Relaxed surfaces of Ba2KRuNb2O9 (P63/mmc)

Miller indices refer to the conventional cell with roughly a = 5.7 Å, c = 28.3 Å. A slab's termination, or an adsorbate's site, needn't be the most stable one. Unless it was free, the lattice is the bulk crystal's, which may come from another functional.

A (10-10) slab (24 Ba, 12 K, 24 Nb, 108 O and 12 Ru atoms), relaxed in r2SCAN:
180
Lattice="5.7343 0 0 0 28.1541 0 0 0 30.6982" pbc="T T F"
O 0.032 0.38 7.426
O 0.032 13.697 7.426
O 1.352 21.116 7.949
O 4.445 21.116 7.95
K 0.032 16.385 8.413
K 0.032 25.846 8.413
Ru 0.031 19.925 8.732
Ru 0.031 22.306 8.732
Ba 0.031 4.811 8.899
O 2.899 4.818 8.883
Ba 0.031 9.267 8.899
O 2.899 9.259 8.883
Nb 0.031 1.227 8.963
Nb 0.031 12.85 8.963
O 2.899 16.235 9.002
O 2.899 25.996 9.002
O 1.497 2.358 9.31
O 4.296 2.355 9.308
O 1.497 11.719 9.31
O 4.296 11.722 9.308
O 1.442 18.651 9.501
O 4.356 18.651 9.501
O 1.442 23.58 9.501
O 4.356 23.58 9.501
O 0.032 7.039 10.249
Nb 2.899 17.646 10.192
Ba 2.899 21.116 10.177
Nb 2.899 24.585 10.192
Nb 2.899 3.597 10.334
Nb 2.899 10.48 10.334
O 0.031 14.131 10.323
O 0.031 21.116 10.286
O 0.031 28.101 10.323
Ba 2.899 14.199 10.498
Ba 2.899 28.032 10.498
Ba 2.898 7.039 10.567
O 1.48 4.536 11.176
O 4.319 4.535 11.176
O 1.48 9.541 11.176
O 4.319 9.542 11.176
O 1.427 16.387 11.312
O 4.371 16.386 11.312
O 1.427 25.845 11.312
O 4.371 25.845 11.312
O 2.898 2.235 11.971
Ru 0.032 5.754 11.987
Ru 0.032 8.323 11.987
O 2.898 11.842 11.971
O 2.899 18.72 11.951
Ba 0.032 18.979 12.006
Ba 0.032 23.252 12.006
O 2.899 23.511 11.951
K 0.032 2.337 12.143
K 0.032 11.74 12.143
Nb 0.032 15.415 12.129
Nb 0.032 26.817 12.129
O 1.394 7.039 12.779
O 4.402 7.039 12.778
O 1.53 21.116 12.839
O 4.268 21.116 12.839
O 1.46 0.011 12.864
O 4.334 0.011 12.864
O 1.46 14.066 12.864
O 4.334 14.066 12.864
Ru 2.899 19.888 13.643
Ru 2.899 22.344 13.643
Nb 2.899 1.21 13.679
O 0.031 4.653 13.704
Ba 2.899 4.933 13.731
Ba 2.899 9.144 13.731
O 0.031 9.424 13.704
Nb 2.899 12.868 13.679
K 2.899 16.491 13.699
K 2.899 25.74 13.699
O 0.031 16.369 13.774
O 0.031 25.862 13.774
O 1.482 2.325 14.474
O 4.314 2.325 14.474
O 1.482 11.752 14.474
O 4.314 11.752 14.474
O 1.422 18.706 14.548
O 4.376 18.706 14.548
O 1.422 23.525 14.548
O 4.376 23.525 14.548
Ba 0.032 0 15.349
O 2.898 0 15.349
Nb 0.032 3.604 15.312
Nb 0.032 10.473 15.312
Ba 0.032 14.077 15.349
O 2.898 14.077 15.349
Ba 0.031 21.116 15.31
O 2.899 21.116 15.27
Ba 0.031 7.039 15.388
O 2.899 7.039 15.428
Nb 0.032 17.681 15.386
Nb 0.032 24.55 15.386
O 1.422 4.629 16.15
O 4.376 4.629 16.15
O 1.422 9.448 16.15
O 4.376 9.448 16.15
O 1.482 16.402 16.224
O 4.314 16.402 16.224
O 1.482 25.829 16.224
O 4.314 25.829 16.224
O 0.031 2.292 16.924
O 0.031 11.785 16.924
K 2.899 2.414 16.999
K 2.899 11.663 16.999
Nb 2.899 15.287 17.019
O 0.031 18.73 16.994
Ba 2.899 19.01 16.967
Ba 2.899 23.221 16.967
O 0.031 23.501 16.994
Nb 2.899 26.945 17.019
Ru 2.899 5.811 17.055
Ru 2.899 8.266 17.055
O 1.46 14.088 17.835
O 4.334 14.088 17.834
O 1.46 28.143 17.835
O 4.334 28.143 17.834
O 1.53 7.039 17.859
O 4.268 7.039 17.859
O 1.394 21.116 17.92
O 4.402 21.116 17.921
Nb 0.032 1.338 18.569
Nb 0.032 12.74 18.569
K 0.032 16.414 18.555
K 0.032 25.817 18.555
O 2.899 4.643 18.748
Ba 0.032 4.902 18.692
Ba 0.032 9.175 18.692
O 2.899 9.434 18.748
O 2.898 16.312 18.728
Ru 0.032 19.831 18.711
Ru 0.032 22.4 18.711
O 2.898 25.92 18.728
O 1.427 2.31 19.386
O 4.371 2.309 19.387
O 1.427 11.768 19.386
O 4.371 11.768 19.387
O 1.48 18.613 19.522
O 4.319 18.612 19.522
O 1.48 23.618 19.522
O 4.319 23.619 19.522
Ba 2.898 21.116 20.131
Ba 2.899 0.122 20.2
Ba 2.899 13.955 20.2
O 0.031 0.053 20.375
O 0.031 7.039 20.412
O 0.031 14.024 20.375
Nb 2.899 17.674 20.364
O 0.032 21.116 20.449
Nb 2.899 24.557 20.364
Nb 2.899 3.569 20.506
Ba 2.899 7.039 20.521
Nb 2.899 10.508 20.506
O 1.442 4.574 21.198
O 4.356 4.574 21.197
O 1.442 9.503 21.198
O 4.356 9.503 21.197
O 1.497 16.435 21.388
O 4.296 16.432 21.39
O 1.497 25.796 21.388
O 4.296 25.799 21.39
O 2.899 2.158 21.697
O 2.899 11.919 21.697
Nb 0.031 15.304 21.735
Nb 0.031 26.927 21.735
Ba 0.031 18.888 21.799
O 2.899 18.895 21.815
Ba 0.031 23.344 21.799
O 2.899 23.336 21.815
Ru 0.031 5.848 21.966
Ru 0.031 8.229 21.966
K 0.032 2.308 22.285
K 0.032 11.769 22.285
O 1.352 7.039 22.749
O 4.445 7.039 22.748
O 0.032 14.457 23.272
O 0.032 27.774 23.272

A (10-10) slab (24 Ba, 12 K, 24 Nb, 108 O and 12 Ru atoms), relaxed in r2SCAN with the first 124 atoms held:
180
Lattice="5.7343 0 0 0 28.1541 0 0 0 35.6078" pbc="T T F"
O 1.434 0 12.838
O 4.301 0 12.838
O 1.434 14.077 12.838
O 4.301 14.077 12.838
O 1.483 21.116 12.866
O 4.252 21.116 12.866
Nb 2.867 1.213 13.665
O 0 4.616 13.709
Ba 2.867 4.914 13.665
Ba 2.867 9.163 13.665
O 0 9.461 13.709
Nb 2.867 12.865 13.665
O 0 16.369 13.653
K 2.867 16.428 13.665
Ru 2.867 19.892 13.665
Ru 2.867 22.339 13.665
K 2.867 25.803 13.665
O 0 25.862 13.653
O 1.444 2.292 14.487
O 4.29 2.292 14.487
O 1.444 11.785 14.487
O 4.29 11.785 14.487
O 1.396 18.693 14.515
O 4.338 18.693 14.515
O 1.396 23.538 14.515
O 4.338 23.538 14.515
Ba 0 0 15.321
O 2.867 0 15.321
Nb 0 3.566 15.321
Ba 0 7.039 15.321
Nb 0 10.511 15.321
Ba 0 14.077 15.321
O 2.867 14.077 15.321
Nb 0 17.643 15.321
Ba 0 21.116 15.321
O 2.867 21.116 15.264
Nb 0 24.588 15.321
O 2.867 7.039 15.377
O 1.396 4.616 16.127
O 4.338 4.616 16.127
O 1.396 9.461 16.127
O 4.338 9.461 16.127
O 1.444 16.369 16.155
O 4.29 16.369 16.155
O 1.444 25.862 16.155
O 4.29 25.862 16.155
O 0 18.693 16.933
O 0 23.538 16.933
O 0 2.292 16.989
K 2.867 2.351 16.976
Ru 2.867 5.815 16.976
Ru 2.867 8.262 16.976
K 2.867 11.726 16.976
O 0 11.785 16.989
Nb 2.867 15.29 16.976
Ba 2.867 18.991 16.976
Ba 2.867 23.24 16.976
Nb 2.867 26.942 16.976
O 1.434 0 17.804
O 4.301 0 17.804
O 1.483 7.039 17.776
O 4.252 7.039 17.776
O 1.434 14.077 17.804
O 4.301 14.077 17.804
O 1.385 21.116 17.832
O 4.35 21.116 17.832
Nb 0 1.213 18.632
Ba 0 4.914 18.632
Ba 0 9.163 18.632
Nb 0 12.865 18.632
K 0 16.428 18.632
O 2.867 16.369 18.619
Ru 0 19.892 18.632
Ru 0 22.339 18.632
K 0 25.803 18.632
O 2.867 25.862 18.619
O 2.867 4.616 18.675
O 2.867 9.461 18.675
O 1.423 2.292 19.453
O 4.312 2.292 19.453
O 1.423 11.785 19.453
O 4.312 11.785 19.453
O 1.471 18.693 19.481
O 4.263 18.693 19.481
O 1.471 23.538 19.481
O 4.263 23.538 19.481
O 0 21.116 20.23
O 0 0 20.287
Ba 2.867 0 20.287
Nb 2.867 3.566 20.287
O 0 7.039 20.343
Ba 2.867 7.039 20.287
Nb 2.867 10.511 20.287
O 0 14.077 20.287
Ba 2.867 14.077 20.287
Nb 2.867 17.643 20.287
Ba 2.867 21.116 20.287
Nb 2.867 24.588 20.287
O 1.471 4.616 21.093
O 4.263 4.616 21.093
O 1.471 9.461 21.093
O 4.263 9.461 21.093
O 1.423 16.369 21.121
O 4.312 16.369 21.121
O 1.423 25.862 21.121
O 4.312 25.862 21.121
K 0 2.351 21.942
Ru 0 5.815 21.942
Ru 0 8.262 21.942
K 0 11.726 21.942
Nb 0 15.29 21.942
O 2.867 18.693 21.899
Ba 0 18.991 21.942
Ba 0 23.24 21.942
O 2.867 23.538 21.899
Nb 0 26.942 21.942
O 2.867 2.292 21.955
O 2.867 11.785 21.955
O 1.385 7.039 22.742
O 4.35 7.039 22.742
O 1.434 0 22.77
O 4.301 0 22.77
O 1.434 14.077 22.77
O 4.301 14.077 22.77
O 1.321 21.116 8.004
O 4.413 21.116 8.004
Ru 0 19.908 8.788
Ru 0 22.323 8.788
O 1.458 18.638 9.59
O 4.276 18.638 9.59
O 1.458 23.593 9.59
O 4.276 23.593 9.59
Ba 2.867 21.116 10.111
O 0 21.116 10.335
O 0 0.124 10.521
Ba 2.867 0.123 10.511
O 0 13.953 10.521
Ba 2.867 13.954 10.511
Nb 2.867 17.711 10.453
Nb 2.867 24.52 10.453
O 1.499 16.273 11.063
O 4.235 16.273 11.063
O 1.499 25.958 11.063
O 4.235 25.958 11.063
Nb 0 15.225 11.881
Nb 0 27.006 11.881
O 2.867 18.678 12.012
O 2.867 23.553 12.012
K 0 2.345 12.066
O 2.867 2.316 12.098
K 0 11.732 12.066
O 2.867 11.761 12.098
Ba 0 18.966 12.058
Ba 0 23.265 12.058
O 0 16.592 23.298
O 0 25.639 23.298
Nb 2.867 1.273 23.49
Nb 2.867 12.804 23.49
K 2.867 16.429 23.534
K 2.867 25.802 23.534
O 0 4.564 23.591
Ba 2.867 4.918 23.601
Ba 2.867 9.159 23.601
O 0 9.514 23.591
O 1.464 2.215 24.448
O 4.27 2.215 24.448
O 1.464 11.862 24.448
O 4.27 11.862 24.448
Nb 0 3.568 25.141
Nb 0 10.509 25.141
O 2.867 7.039 25.264
Ba 0 7.039 25.497
O 1.396 4.533 25.999
O 4.339 4.533 25.999
O 1.396 9.544 25.999
O 4.339 9.544 25.999
Ru 2.867 5.824 26.807
Ru 2.867 8.253 26.807
O 1.547 7.039 27.584
O 4.187 7.039 27.584

A (10-12) slab (24 Ba, 12 K, 24 Nb, 108 O and 12 Ru atoms), relaxed in r2SCAN with the first 78 atoms held:
180
Lattice="5.7343 0 0 0 29.8547 0 0 0 29.997" pbc="T T F"
Ru 2.867 3.937 12.283
O 1.483 2.517 12.63
O 4.252 2.517 12.63
Ba 0 19.714 12.583
O 2.867 20.009 12.641
O 1.423 27.337 12.633
O 4.312 27.337 12.633
Ba 0 0.228 12.731
Ba 0 9.971 12.657
O 2.867 9.971 12.657
O 1.483 17.425 12.684
O 4.252 17.425 12.684
O 1.423 22.46 12.681
O 4.312 22.46 12.681
O 0 24.898 12.657
Ba 2.867 24.898 12.657
O 2.867 29.787 12.673
Ru 2.867 16.005 13.03
K 2.867 7.203 13.436
O 1.396 14.592 13.433
O 4.338 14.592 13.433
O 0 7.255 13.467
Nb 0 13.334 13.843
Ru 2.867 18.313 13.845
Nb 0 23.204 13.815
Nb 2.867 28.261 13.843
Ba 0 4.236 14.144
O 1.444 11.855 14.206
O 4.29 11.855 14.206
O 2.867 4.502 14.284
Nb 2.867 10.564 14.621
O 2.867 16.627 14.945
Ba 2.867 1.681 14.998
O 1.434 9.145 14.998
O 4.301 9.145 14.998
Ba 0 16.609 14.998
O 1.396 19.161 15.044
O 4.338 19.161 15.044
O 0 21.64 15.005
K 2.867 21.58 14.997
O 1.434 24.072 14.998
O 4.301 24.072 14.998
O 2.867 26.505 14.992
K 0 26.565 15
O 1.471 28.983 14.952
O 4.263 28.983 14.952
O 0 1.662 15.052
Nb 0 7.726 15.376
O 0 13.788 15.712
O 1.423 6.435 15.791
O 4.312 6.435 15.791
Ba 2.867 14.054 15.853
Nb 2.867 4.956 16.154
Nb 0 19.883 16.154
Nb 2.867 24.94 16.182
Ru 0 29.831 16.152
O 2.867 11.035 16.53
O 1.471 3.698 16.564
O 4.263 3.698 16.564
K 0 11.087 16.561
Ru 0 2.285 16.967
O 1.385 0.865 17.313
O 4.35 0.865 17.313
O 0 8.319 17.34
Ba 2.867 8.319 17.34
Ba 2.867 18.062 17.266
O 0 18.357 17.324
Ba 0 23.246 17.34
O 2.867 23.246 17.34
O 1.444 25.685 17.316
O 4.29 25.685 17.316
O 1.385 15.773 17.367
O 4.35 15.773 17.367
O 1.444 20.807 17.364
O 4.29 20.807 17.364
O 0 28.135 17.356
Ba 2.867 28.431 17.414
Ru 0 14.353 17.713
O 0 29.243 7.631
Ba 0 26.28 7.889
O 1.38 19.112 8.041
O 4.355 19.112 8.041
Ba 2.867 21.501 7.995
O 0 11.419 8.108
Ba 2.867 11.455 8.051
O 1.481 23.893 8.094
O 4.253 23.893 8.094
O 2.867 26.428 8.063
Ru 0 17.648 8.372
K 0 8.814 8.797
O 2.867 8.881 8.841
O 1.457 16.196 8.75
O 4.277 16.196 8.75
Nb 2.867 24.788 8.926
Ru 0 19.907 9.164
O 1.497 13.46 9.33
O 4.237 13.46 9.33
Nb 2.867 15.046 9.251
Nb 0 29.777 9.335
O 0 6.075 9.625
Ba 2.867 6.087 9.671
Nb 0 12.251 9.78
O 1.435 0.884 10.075
O 4.299 0.884 10.075
Ba 2.867 18.327 10.211
O 2.867 3.435 10.321
O 1.466 10.797 10.323
O 4.269 10.797 10.323
O 0 18.275 10.25
O 1.472 20.829 10.314
O 4.262 20.829 10.314
K 0 23.246 10.265
O 1.375 25.736 10.349
O 4.359 25.736 10.349
K 2.867 28.067 10.302
O 0 28.178 10.279
Ba 0 3.317 10.451
O 2.867 23.251 10.466
Nb 2.867 9.429 10.667
O 2.867 15.409 11.049
O 1.437 8.041 11.102
O 4.297 8.041 11.102
Ba 0 15.692 11.214
Ru 2.867 1.686 11.371
Nb 0 6.622 11.459
Nb 2.867 21.602 11.461
Nb 0 26.443 11.493
O 0 12.748 11.787
O 1.402 5.342 11.893
O 4.332 5.342 11.893
K 2.867 12.708 11.887
K 0 5.616 18.134
O 1.467 12.938 18.114
O 4.267 12.938 18.114
O 2.867 5.547 18.188
Nb 0 26.62 18.497
Nb 2.867 11.635 18.557
Ru 0 16.605 18.597
Nb 2.867 21.679 18.607
Ba 2.867 2.553 18.811
O 1.438 10.217 18.896
O 4.297 10.217 18.896
O 0 2.924 18.956
Nb 0 8.845 19.474
O 0 24.881 19.471
Ba 2.867 14.956 19.565
K 0 20.034 19.622
O 2.867 0.03 19.741
O 0 14.873 19.665
O 2.867 19.986 19.746
O 1.422 22.408 19.661
O 4.312 22.408 19.661
K 2.867 24.885 19.729
O 1.388 27.319 19.675
O 4.347 27.319 19.675
Ba 0 0.029 19.827
O 1.501 7.513 19.783
O 4.233 7.513 19.783
O 1.435 17.401 19.833
O 4.299 17.401 19.833
Nb 2.867 6.003 19.978
Ba 0 12.231 20.33
O 2.867 12.192 20.383
O 1.454 4.847 20.576
O 4.28 4.847 20.576
Nb 2.867 18.312 20.64
Nb 0 3.327 20.756
Ru 2.867 28.253 20.825
Nb 0 23.625 20.876
O 0 9.609 21.121
O 1.398 2.139 21.239
O 4.337 2.139 21.239
K 2.867 9.515 21.28
Ru 2.867 0.678 21.614
O 1.317 24.416 21.814
O 4.417 24.416 21.814
O 1.487 29.07 21.951
O 4.247 29.07 21.951
Ba 0 26.788 22.122
O 2.867 18.318 22.386

A (10-13) slab (24 Ba, 12 K, 24 Nb, 108 O and 12 Ru atoms), relaxed in r2SCAN with the first 104 atoms held:
180
Lattice="5.7343 0 0 2.8672 31.8529 0 0 0 31.889" pbc="T T F"
Nb 2.867 6.968 12.082
O 5.734 0.188 12.289
O 1.471 5.663 12.303
O 4.263 5.663 12.303
Ba 2.867 0.472 12.39
Ru 5.734 4.206 12.493
Nb 5.734 25.362 12.451
O 1.385 2.75 12.627
O 4.35 2.75 12.627
O 2.867 18.69 12.603
Ba 5.734 18.664 12.652
O 5.734 15.768 12.944
Ba 2.867 16.011 13.122
O 4.338 21.182 13.073
O 7.13 21.182 13.073
Nb 2.867 30.359 13.223
O 2.867 12.926 13.348
K 5.734 12.972 13.386
K 2.867 23.581 13.382
O 5.734 23.639 13.398
Ba 2.867 10.12 13.75
O 5.734 10.12 13.75
O 4.301 26.046 13.75
O 7.168 26.046 13.75
K 5.734 7.267 14.113
O 2.867 28.453 14.101
K 5.734 28.511 14.118
O 2.867 7.314 14.152
Nb 5.734 21.733 14.277
Ba 2.867 4.228 14.378
O 4.263 30.91 14.426
O 7.206 30.91 14.426
O 5.734 4.471 14.556
Ba 5.734 1.576 14.847
O 2.867 1.549 14.897
O 4.35 17.489 14.872
O 7.119 17.489 14.872
Ru 5.734 16.034 15.006
Nb 2.867 26.731 15.049
Ba 2.867 19.767 15.109
O 1.471 14.576 15.196
O 4.263 14.576 15.196
O 5.734 20.051 15.21
Nb 2.867 13.271 15.418
O 1.423 11.755 15.559
O 4.312 11.755 15.559
O 4.29 22.469 15.61
O 7.179 22.469 15.61
Ru 5.734 31.573 15.738
Nb 5.734 10.417 15.78
O 1.434 8.958 15.944
O 4.301 8.958 15.944
O 2.867 24.885 15.944
Ba 5.734 24.885 15.944
Nb 2.867 7.499 16.109
Ru 5.734 18.197 16.151
O 1.444 6.161 16.33
O 4.29 6.161 16.33
O 4.29 27.301 16.279
O 7.179 27.301 16.279
Nb 5.734 4.645 16.471
O 1.396 3.34 16.693
O 4.338 3.34 16.693
O 5.734 29.719 16.679
Nb 2.867 23.039 16.84
Ba 2.867 30.002 16.78
Ru 2.867 1.883 16.883
O 1.483 0.428 17.017
O 4.252 0.428 17.017
Ba 2.867 16.341 17.042
O 5.734 16.367 16.992
O 2.867 13.446 17.333
Ba 5.734 13.689 17.511
O 4.263 18.859 17.463
O 7.206 18.859 17.463
Nb 5.734 28.037 17.612
O 5.734 10.603 17.737
K 2.867 10.649 17.776
O 2.867 21.316 17.788
K 5.734 21.258 17.771
O 2.867 7.797 18.139
Ba 5.734 7.797 18.139
O 4.301 23.723 18.139
O 7.168 23.723 18.139
K 2.867 4.945 18.503
O 5.734 4.991 18.541
O 5.734 26.13 18.491
K 2.867 26.189 18.507
Nb 2.867 19.41 18.666
Ba 5.734 1.905 18.767
O 4.338 28.588 18.816
O 7.13 28.588 18.816
O 2.867 2.148 18.945
Ba 5.734 31.106 19.237
O 1.483 15.166 19.262
O 4.252 15.166 19.262
O 2.867 31.08 19.286
Ru 2.867 13.711 19.396
Nb 5.734 24.408 19.438
Ba 5.734 17.445 19.499
O 1.396 12.254 19.586
O 4.338 12.254 19.586
O 2.867 17.728 19.6
Nb 5.734 10.949 19.807
O 2.914 0.957 7.325
Nb 2.923 0.615 9.033
O 4.332 28.422 9.627
O 5.976 30.622 9.554
K 2.924 30.704 9.634
K 2.867 9.499 9.701
O 5.736 9.394 9.82
O 1.463 1.334 9.989
O 4.311 1.456 9.955
O 2.868 6.704 10.182
Ba 5.736 6.702 10.211
O 5.751 3.958 10.48
Ba 2.87 3.851 10.553
O 4.256 19.815 10.578
O 7.212 19.817 10.578
Ru 2.866 18.314 10.654
O 4.331 16.812 10.789
O 7.135 16.813 10.787
Nb 5.592 29 10.775
Ba 5.736 22.384 10.874
O 1.459 14.044 11.115
O 4.278 14.042 11.114
Nb 5.733 15.583 11.105
Ru 5.743 2.087 11.299
O 4.394 24.693 11.314
O 7.075 24.676 11.317
O 1.504 11.276 11.449
Ba 2.873 26.813 11.372
O 4.233 11.275 11.45
Nb 2.867 12.78 11.5
Nb 5.733 9.891 11.569
O 5.852 27.267 11.558
Ru 2.867 20.445 11.752
O 7.417 29.566 11.76
O 1.434 8.46 11.934
O 4.303 8.46 11.934
O 4.504 29.81 12.009
O 4.502 19.957 19.884
O 1.441 9.475 19.959
O 4.293 9.475 19.96
O 7.415 20.2 20.133
Ru 2.867 29.313 20.129
Nb 2.867 8.059 20.182
O 1.464 6.637 20.326
O 4.271 6.638 20.326
O 5.85 22.499 20.33
Ba 2.874 22.956 20.514
Nb 5.734 5.147 20.633
Ru 2.876 15.83 20.593
O 4.394 25.072 20.577
O 7.075 25.088 20.574
Nb 2.867 2.281 20.776
O 1.492 3.858 20.882
O 4.24 3.86 20.883
Ba 5.735 27.394 21.012
O 1.457 1.068 21.104
O 4.279 1.07 21.103
Nb 5.593 20.769 21.114
Ru 2.868 31.427 21.24
Ba 5.736 14.078 21.33
O 4.257 29.929 21.315
O 7.212 29.93 21.314
O 2.883 13.946 21.408
Ba 2.868 11.206 21.678
O 5.735 11.201 21.708
O 7.178 16.455 21.939
O 4.331 16.577 21.904
O 2.867 8.31 22.073
K 5.734 8.383 22.129
K 2.925 19.066 22.251
O 5.976 19.142 22.34
O 4.337 21.345 22.268
O 5.735 5.684 22.415
Ba 2.867 5.657 22.464
Nb 5.79 17.3 22.861
O 5.781 16.957 24.57

A (10-11) slab (24 Ba, 12 K, 24 Nb, 108 O and 12 Ru atoms), relaxed in r2SCAN with the first 118 atoms held:
180
Lattice="5.7343 0 0 2.8672 28.5887 0 0 0 33.6886" pbc="T T F"
Nb 2.867 11.231 12.145
Nb 5.734 1.786 12.16
Ba 5.734 21.737 12.317
O 2.867 22.038 12.326
O 5.734 14.685 12.741
O 2.867 5.196 12.818
Ba 5.734 5.206 12.763
O 1.444 10.026 12.766
O 4.29 10.026 12.766
K 2.867 14.741 12.764
O 4.252 19.496 12.791
O 7.217 19.496 12.791
Nb 5.734 25.382 12.96
O 1.396 2.68 13.136
O 4.338 2.68 13.136
Nb 5.734 8.626 13.366
Ru 2.867 18.152 13.365
O 5.734 0.242 13.581
K 2.867 0.302 13.579
Ru 2.867 20.562 13.79
O 1.396 7.452 13.977
O 4.338 7.452 13.977
O 2.867 12.138 13.985
Ba 5.734 12.138 13.985
O 4.338 16.823 13.994
O 7.13 16.823 13.994
O 4.301 26.432 13.985
O 7.168 26.432 13.985
Ru 2.867 3.714 14.18
K 2.867 23.973 14.392
O 5.734 24.034 14.39
Ru 2.867 6.124 14.606
Nb 5.734 15.649 14.605
O 4.338 21.595 14.835
O 7.13 21.595 14.835
Nb 2.867 27.482 15.011
O 1.483 4.78 15.18
O 4.252 4.78 15.18
K 2.867 9.535 15.207
O 5.734 9.591 15.23
O 1.444 14.25 15.205
O 4.29 14.25 15.205
O 2.867 19.079 15.152
Ba 5.734 19.069 15.208
O 2.867 2.238 15.645
Ba 5.734 2.539 15.654
Nb 2.867 13.044 15.826
Nb 5.734 22.489 15.811
O 4.29 28.403 16.008
O 7.179 28.403 16.008
Ba 5.734 6.724 16.392
O 1.434 11.706 16.431
O 4.301 11.706 16.431
O 5.734 16.403 16.374
O 2.867 26.001 16.431
Ba 5.734 26.001 16.431
O 2.867 7.009 16.487
Ba 2.867 16.689 16.469
O 4.29 23.599 16.854
O 7.179 23.599 16.854
Nb 5.734 10.369 17.035
Nb 2.867 0.924 17.05
Ba 2.867 20.874 17.207
O 5.734 21.175 17.216
O 2.867 13.822 17.632
Ba 2.867 4.344 17.653
O 5.734 4.334 17.709
O 1.423 9.163 17.657
O 4.312 9.163 17.657
K 5.734 13.878 17.654
O 4.35 18.633 17.681
O 7.119 18.633 17.681
Nb 2.867 24.519 17.85
O 1.471 1.818 18.026
O 4.263 1.818 18.026
Nb 2.867 7.764 18.257
Ru 5.734 17.289 18.256
K 2.867 28.028 18.469
O 5.734 27.968 18.471
Ru 5.734 19.699 18.681
O 1.471 6.589 18.868
O 4.263 6.589 18.868
Ba 2.867 11.275 18.876
O 5.734 11.275 18.876
O 4.263 15.961 18.884
O 7.206 15.961 18.884
O 4.301 25.57 18.876
O 7.168 25.57 18.876
Ru 5.734 2.851 19.071
K 5.734 23.111 19.283
O 2.867 23.171 19.281
Ru 5.734 5.261 19.496
Nb 2.867 14.787 19.495
O 4.263 20.733 19.726
O 7.206 20.733 19.726
Nb 5.734 26.62 19.902
O 5.734 18.216 20.043
O 1.385 3.917 20.071
O 4.35 3.917 20.071
O 2.867 8.728 20.12
K 5.734 8.672 20.098
O 1.423 13.387 20.095
O 4.312 13.387 20.095
Ba 2.867 18.207 20.099
O 5.734 1.375 20.536
Ba 2.867 1.676 20.545
Nb 5.734 12.182 20.717
Nb 2.867 21.627 20.702
O 4.312 27.54 20.898
O 7.157 27.54 20.898
Ba 2.867 5.861 21.283
O 1.434 10.844 21.321
O 4.301 10.844 21.321
O 2.867 15.541 21.265
Ba 2.867 25.138 21.321
O 5.734 25.138 21.321
O 5.734 6.147 21.377
Ba 5.734 15.827 21.36
O 4.42 20.274 7.975
O 7.048 20.274 7.975
Ru 5.734 18.951 8.546
Ru 5.734 21.341 8.955
O 4.265 17.562 9.134
O 7.204 17.562 9.134
Nb 2.867 16.47 9.824
Ba 2.867 19.93 10.044
O 4.278 22.457 9.954
O 7.19 22.457 9.954
K 5.734 10.396 10.334
O 4.319 15.028 10.264
O 7.149 15.028 10.264
O 5.734 19.892 10.273
O 5.734 0.966 10.587
O 2.867 10.257 10.56
Nb 5.734 13.948 11.046
Nb 2.867 23.246 10.976
O 1.357 12.542 11.514
O 4.377 12.542 11.514
O 2.867 17.199 11.519
Ba 2.867 26.824 11.549
O 5.734 7.8 11.627
Ba 2.867 7.865 11.644
Ba 5.734 17.558 11.581
O 5.734 26.841 11.777
O 4.242 24.481 11.896
O 7.227 24.481 11.896
O 4.28 22.668 21.706
O 7.189 22.668 21.706
Nb 5.734 0.05 21.898
O 2.867 20.163 22.004
Ba 5.734 20.444 22.039
Nb 2.867 9.537 22.061
K 2.867 13.014 22.481
O 5.734 12.991 22.456
O 2.867 3.464 22.612
Ba 5.734 3.471 22.686
O 1.37 8.358 22.696
O 4.364 8.358 22.696
O 1.388 0.929 22.954
O 4.346 0.929 22.954
Nb 5.734 23.713 22.988
Nb 5.734 6.842 23.073
O 2.867 27.087 23.171
K 5.734 27.102 23.401
O 2.867 10.555 23.621
Ba 5.734 10.559 23.628
O 1.41 5.768 23.762
O 4.325 5.768 23.762
O 4.268 24.632 23.822
O 7.201 24.632 23.822
Ru 2.867 2.024 23.943
O 5.734 22.162 23.981
K 2.867 22.26 24.108
Ru 2.867 4.394 24.36
Nb 2.867 26.065 24.756
O 1.487 3.006 24.93
O 4.248 3.006 24.93
Ba 5.734 0.796 25.433
O 4.188 26.98 25.572
O 7.28 26.98 25.572
